Relaxed structures from a DFT study of one Sb atom on free-standing monolayer h-BN with a single B vacancy

They can include metastable forms and reference structures, such as a clean host or a free molecule. Learned potentials proposed many of the starting structures, and made any amorphous part.

A slab (B35N36Sb), relaxed in r2SCAN+rVV10:
72
Lattice="14.9964 0 0 -7.4982 12.9873 0 0 0 14" pbc="T T F"
N -1.253 7.936 5.925
N 1.249 7.936 5.922
B -0.002 8.658 5.914
N -0.002 10.103 5.921
B 7.496 0.003 6.032
N -2.504 5.772 6.021
N -0.002 5.771 6.006
N 2.5 5.772 6.022
B -1.253 6.493 5.975
B 1.249 6.493 5.975
B 3.749 6.493 6.033
B 11.244 6.493 6.034
N -3.752 7.935 6.017
N 3.749 7.934 6.012
B -2.503 8.658 5.972
B 2.5 8.658 5.967
N -2.503 10.102 6.001
N 2.499 10.102 5.993
B -1.252 10.825 5.971
B 1.249 10.825 5.966
N -1.25 12.268 6.018
N 1.247 12.268 6.013
B 5.004 0.002 6.141
B 9.989 0.002 6.133
N 7.496 1.445 6.087
B 6.245 2.166 6.136
B 8.747 2.166 6.133
N 6.247 3.608 6.139
N 8.746 3.608 6.137
B 2.503 4.335 6.145
B 4.997 4.328 6.137
B 7.496 4.329 6.129
B 9.996 4.328 6.133
B 12.49 4.335 6.142
N 4.998 5.771 6.086
N 7.496 5.772 6.134
N 9.995 5.772 6.086
B 6.248 6.495 6.13
B 8.745 6.495 6.131
B 4.995 8.651 6.131
B 9.998 8.651 6.136
B 3.744 10.821 6.144
N 4.996 1.445 6.206
N 9.997 1.445 6.198
N -1.26 3.623 6.237
N 1.257 3.623 6.24
N 3.748 3.606 6.207
N 11.245 3.606 6.202
B -0.002 4.334 6.16
N 6.249 7.938 6.194
N 8.744 7.937 6.196
N -4.993 10.087 6.23
N 4.989 10.087 6.222
B -3.747 10.821 6.153
N -3.734 12.266 6.234
N 3.731 12.266 6.224
B 3.746 2.164 6.332
B 11.247 2.164 6.324
B 7.496 8.66 6.319
N 2.507 1.449 6.592
N 12.485 1.448 6.585
B -1.263 2.221 6.591
B 1.259 2.221 6.594
N 7.496 10.09 6.58
B -6.208 10.785 6.585
B 6.204 10.785 6.581
B -4.946 12.969 6.591
B 4.942 12.969 6.583
N -0.002 1.644 6.944
N -6.077 12.164 6.94
N 6.072 12.164 6.935
Sb 7.494 12.984 8.086
